Relaxed structures: P-4m2 InGaAs2(112) [zincblende (110)] on Fd-3m MgAl2O4(100)

2 cells of InGaAs2(112) on 3 of MgAl2O4(100), with [1-10] along [011]; the film is strained by +2.8% and −2.4% in the plane and +0.4% along its normal. The learned potential PET-MAD placed the film on the substrate, for up to three pairs of terminations. DFT then relaxed up to 6 Å on each side of the interface, with the rest of the substrate held and the rest of the film rigid, and the same atoms of each slab alone.

The interface (54 Al, 44 As, 22 Ga, 22 In, 27 Mg and 108 O atoms), relaxed in r2SCAN+rVV10:
277
Lattice="5.7005 0 0 0 17.1015 0 0 0 56" pbc="T T F"
O 1.285 3.203 7.394
O 1.285 8.904 7.394
O 1.285 14.604 7.394
O 4.088 4.568 7.943
O 4.088 10.269 7.943
O 4.088 15.969 7.943
Al 5.66 3.941 8.028
Al 5.66 9.642 8.028
Al 5.66 15.342 8.028
Mg 2.751 3.095 8.565
Mg 2.751 8.796 8.565
Mg 2.751 14.496 8.565
O 5.614 1.124 9.639
O 5.614 6.825 9.639
O 5.614 12.525 9.639
O 2.785 1.272 9.744
Al 4.183 5.614 9.677
O 2.785 6.973 9.744
Al 4.183 11.314 9.677
O 2.785 12.673 9.744
Al 4.183 17.015 9.677
O 0.094 4.374 9.769
O 0.094 10.075 9.769
O 0.094 15.775 9.769
Al 1.347 0.054 10.002
O 2.715 4.439 10.014
Al 1.347 5.754 10.002
O 2.715 10.139 10.014
Al 1.347 11.455 10.002
O 2.715 15.84 10.014
Mg 0.008 2.702 10.808
Mg 0.008 8.403 10.808
Mg 0.008 14.103 10.808
O 4.086 0.012 11.687
O 4.086 5.713 11.687
O 4.086 11.413 11.687
O 1.56 0.078 11.806
Al 2.87 1.448 11.831
O 1.56 5.779 11.806
Al 2.87 7.149 11.831
O 1.56 11.479 11.806
Al 2.87 12.849 11.831
O 4.125 2.849 11.931
Al 2.835 4.283 11.851
O 4.125 8.55 11.931
Al 2.835 9.983 11.851
O 4.125 14.25 11.931
Al 2.835 15.684 11.851
O 1.573 2.844 11.954
O 1.573 8.545 11.954
O 1.573 14.245 11.954
Mg 5.639 5.698 12.854
Mg 5.639 11.399 12.854
Mg 5.639 17.099 12.854
O 2.85 1.578 13.745
O 2.85 4.122 13.745
O 2.85 7.279 13.745
O 2.85 9.823 13.745
O 2.85 12.979 13.745
O 2.85 15.523 13.745
Al 1.425 2.85 13.853
Al 4.275 2.85 13.853
Al 1.425 8.551 13.853
Al 4.275 8.551 13.853
Al 1.425 14.251 13.853
Al 4.275 14.251 13.853
O 0 1.578 13.962
O 0 4.122 13.962
O 0 7.279 13.962
O 0 9.823 13.962
O 0 12.979 13.962
O 0 15.523 13.962
Mg 2.85 0 14.861
Mg 2.85 5.7 14.861
Mg 2.85 11.401 14.861
O 1.272 2.85 15.76
O 4.429 2.85 15.76
O 1.272 8.551 15.76
O 4.429 8.551 15.76
O 1.272 14.251 15.76
O 4.429 14.251 15.76
Al 0 1.425 15.869
Al 0 4.275 15.869
Al 0 7.126 15.869
Al 0 9.976 15.869
Al 0 12.826 15.869
Al 0 15.676 15.869
O 1.272 0 15.977
O 4.429 0 15.977
O 1.272 5.7 15.977
O 4.429 5.7 15.977
O 1.272 11.401 15.977
O 4.429 11.401 15.977
Mg 2.85 2.85 16.876
Mg 2.85 8.551 16.876
Mg 2.85 14.251 16.876
O 0 1.272 17.776
O 0 4.429 17.776
O 0 6.972 17.776
O 0 10.129 17.776
O 0 12.673 17.776
O 0 15.83 17.776
Al 1.425 0 17.884
Al 4.275 0 17.884
Al 1.425 5.7 17.884
Al 4.275 5.7 17.884
Al 1.425 11.401 17.884
Al 4.275 11.401 17.884
O 2.85 1.272 17.992
O 2.85 4.429 17.992
O 2.85 6.972 17.992
O 2.85 10.129 17.992
O 2.85 12.673 17.992
O 2.85 15.83 17.992
Mg 0 2.85 18.892
Mg 0 8.551 18.892
Mg 0 14.251 18.892
O 1.578 0 19.791
O 4.122 0 19.791
O 1.578 5.7 19.791
O 4.122 5.7 19.791
O 1.578 11.401 19.791
O 4.122 11.401 19.791
Al 2.85 1.425 19.899
Al 2.85 4.275 19.899
Al 2.85 7.126 19.899
Al 2.85 9.976 19.899
Al 2.85 12.826 19.899
Al 2.85 15.676 19.899
O 1.578 2.85 20.008
O 4.122 2.85 20.008
O 1.578 8.551 20.008
O 4.122 8.551 20.008
O 1.578 14.251 20.008
O 4.122 14.251 20.008
Mg 0.001 5.713 20.913
Mg 5.699 11.385 20.906
Mg 0.008 17.069 20.907
O 2.859 1.578 21.806
O 2.855 4.127 21.81
O 2.845 7.266 21.821
O 2.845 9.826 21.818
O 2.837 12.97 21.788
O 2.84 15.531 21.808
Al 4.261 2.848 21.934
Al 1.449 2.852 21.925
Al 1.413 8.548 21.905
Al 4.249 8.549 21.921
Al 1.416 14.249 21.917
Al 4.237 14.249 21.944
O 0.019 1.584 21.979
O 0.017 4.122 22.009
O 5.668 9.803 22.042
O 5.669 12.971 21.989
O 5.665 7.287 22.057
O 5.672 15.512 22.057
Mg 2.982 0.006 22.94
Mg 2.941 11.433 22.947
Mg 2.949 5.669 22.966
Al 5.658 1.404 23.81
O 1.273 8.552 23.756
O 1.249 14.177 23.76
O 4.445 2.833 23.851
O 1.23 2.862 23.87
Al 5.619 4.265 23.869
Al 5.615 12.813 23.857
O 4.376 14.2 23.883
O 1.393 0.091 24.023
O 4.547 5.704 24.049
Al 5.667 7.142 23.98
O 4.367 8.55 23.966
Al 5.674 9.969 23.952
O 4.533 11.376 24.025
Al 5.591 15.6 23.989
O 4.557 0.007 24.07
O 1.366 5.688 24.107
O 1.352 11.415 24.076
Mg 2.678 8.511 25.021
Mg 1.895 14.184 25.532
Mg 1.695 2.833 25.722
Al 1.511 16.899 25.749
O 0.413 9.895 25.844
O 0.473 15.544 25.802
Al 1.367 5.851 25.875
O 0.422 7.282 25.882
Al 1.314 11.35 25.858
O 0.422 12.86 26.007
O 0.481 4.358 26.176
O 0.745 1.243 26.304
As 3.373 6.555 27.19
In 5.078 8.688 27.169
As 3.457 15.539 27.198
As 3.318 11.16 27.25
Ga 4.798 13.262 27.304
In 4.851 0.633 27.562
As 3.378 2.73 27.566
Ga 4.899 4.562 27.578
Ga 1.978 11.159 29.342
As 0.527 13.225 29.348
In 2.034 6.919 29.447
In 1.998 15.434 29.392
As 0.641 4.689 29.534
As 0.534 9.092 29.485
Ga 2.015 2.614 29.584
As 0.618 0.557 29.683
As 3.374 11.09 31.422
As 3.462 2.531 31.547
Ga 4.816 9.054 31.544
Ga 4.812 0.449 31.604
In 4.796 4.784 31.608
As 3.417 7.012 31.65
In 4.811 13.306 31.557
As 3.389 15.514 31.626
As 0.561 0.421 33.569
As 0.561 8.972 33.569
In 1.968 2.64 33.656
As 0.563 4.86 33.739
Ga 1.969 6.917 33.653
In 1.968 11.191 33.656
As 0.563 13.411 33.739
Ga 1.969 15.468 33.653
In 4.819 0.535 35.745
Ga 4.82 4.812 35.743
As 3.412 6.867 35.659
In 4.819 9.086 35.745
Ga 4.82 13.363 35.743
As 3.412 15.418 35.659
As 3.413 2.756 35.829
As 3.413 11.306 35.829
As 0.561 4.762 37.748
As 0.561 13.313 37.748
Ga 1.969 2.707 37.832
In 1.968 6.981 37.835
Ga 1.969 11.258 37.832
In 1.968 15.532 37.835
As 0.563 0.651 37.919
As 0.563 9.201 37.919
As 3.412 2.657 39.838
As 3.412 11.208 39.838
Ga 4.82 0.602 39.922
In 4.819 4.876 39.924
Ga 4.82 9.153 39.922
In 4.819 13.427 39.924
As 3.413 7.096 40.008
As 3.413 15.647 40.008
As 0.561 0.552 41.928
As 0.561 9.103 41.928
In 1.968 2.772 42.014
Ga 1.969 7.048 42.012
In 1.968 11.322 42.014
Ga 1.969 15.599 42.012
As 0.563 4.992 42.098
As 0.563 13.542 42.098
As 3.371 6.978 44.046
As 3.371 15.528 44.046
In 4.79 0.642 44.072
Ga 4.813 4.941 44.086
In 4.79 9.192 44.072
Ga 4.813 13.491 44.086
As 3.402 2.881 44.196
As 3.402 11.432 44.196
As 0.574 4.869 46.098
As 0.574 13.42 46.098
As 0.567 0.769 46.242
Ga 1.979 2.817 46.246
As 0.567 9.32 46.242
Ga 1.979 11.367 46.246
In 1.985 7.1 46.305
In 1.985 15.651 46.305
Ga 4.412 0.72 47.81
Ga 4.412 9.271 47.81
In 4.396 4.933 47.888
In 4.396 13.484 47.888
As 3.107 2.699 48.445
As 3.107 11.249 48.445
As 3.311 7.23 48.602
As 3.311 15.78 48.602

The strained slab of P-4m2 InGaAs2(112) [zincblende (110)] alone (44 As, 22 Ga and 22 In atoms), relaxed in r2SCAN+rVV10:
88
Lattice="5.7005 0 0 0 17.1015 0 0 0 34.56" pbc="T T F"
As 3.313 6.754 6.514
As 3.315 15.304 6.515
As 3.083 2.738 6.675
As 3.082 11.288 6.673
In 4.374 0.509 7.221
In 4.374 9.06 7.22
Ga 4.392 4.711 7.33
Ga 4.392 13.259 7.329
In 1.968 6.897 8.794
In 1.968 15.447 8.795
Ga 1.969 2.609 8.878
As 0.559 4.664 8.878
Ga 1.97 11.16 8.878
As 0.559 13.214 8.878
As 0.551 0.57 9.018
As 0.55 9.121 9.018
As 3.392 2.551 10.92
As 3.392 11.102 10.92
Ga 4.796 0.491 11.029
In 4.773 4.797 11.041
Ga 4.796 9.042 11.029
In 4.773 13.347 11.041
As 3.35 7.01 11.056
As 3.35 15.561 11.057
As 0.544 0.44 13.015
As 0.544 8.99 13.015
In 1.951 2.659 13.102
Ga 1.952 6.935 13.099
In 1.951 11.209 13.102
Ga 1.952 15.486 13.099
As 0.546 4.879 13.185
As 0.546 13.429 13.185
As 3.394 6.885 15.105
As 3.394 15.436 15.105
In 4.801 0.554 15.191
Ga 4.802 4.83 15.189
In 4.801 9.105 15.191
Ga 4.802 13.381 15.189
As 3.396 2.774 15.275
As 3.396 11.325 15.275
As 0.544 4.78 17.195
As 0.544 13.331 17.195
Ga 1.952 2.725 17.279
In 1.951 7 17.281
Ga 1.952 11.276 17.279
In 1.951 15.55 17.281
As 0.546 0.669 17.365
As 0.546 9.22 17.365
As 3.394 2.675 19.284
As 3.394 11.226 19.284
Ga 4.802 0.621 19.368
In 4.801 4.895 19.37
Ga 4.802 9.171 19.368
In 4.801 13.445 19.37
As 3.396 7.115 19.454
As 3.396 15.665 19.454
As 0.544 0.571 21.374
As 0.544 9.121 21.374
In 1.951 2.79 21.46
As 0.546 5.01 21.544
Ga 1.952 7.066 21.458
In 1.951 11.34 21.46
As 0.546 13.56 21.544
Ga 1.952 15.617 21.458
In 4.773 0.66 23.518
Ga 4.796 4.959 23.532
As 3.354 6.996 23.492
In 4.773 9.211 23.518
Ga 4.796 13.509 23.532
As 3.354 15.547 23.492
As 3.385 2.9 23.642
As 3.385 11.45 23.642
As 0.557 4.888 25.544
As 0.557 13.438 25.544
As 0.55 0.787 25.688
Ga 1.962 2.835 25.692
As 0.55 9.338 25.688
Ga 1.962 11.385 25.692
In 1.968 7.118 25.751
In 1.968 15.669 25.751
Ga 4.394 0.738 27.256
In 4.379 4.951 27.334
Ga 4.394 9.289 27.256
In 4.379 13.502 27.334
As 3.09 2.717 27.891
As 3.09 11.267 27.891
As 3.293 7.248 28.047
As 3.293 15.799 28.047
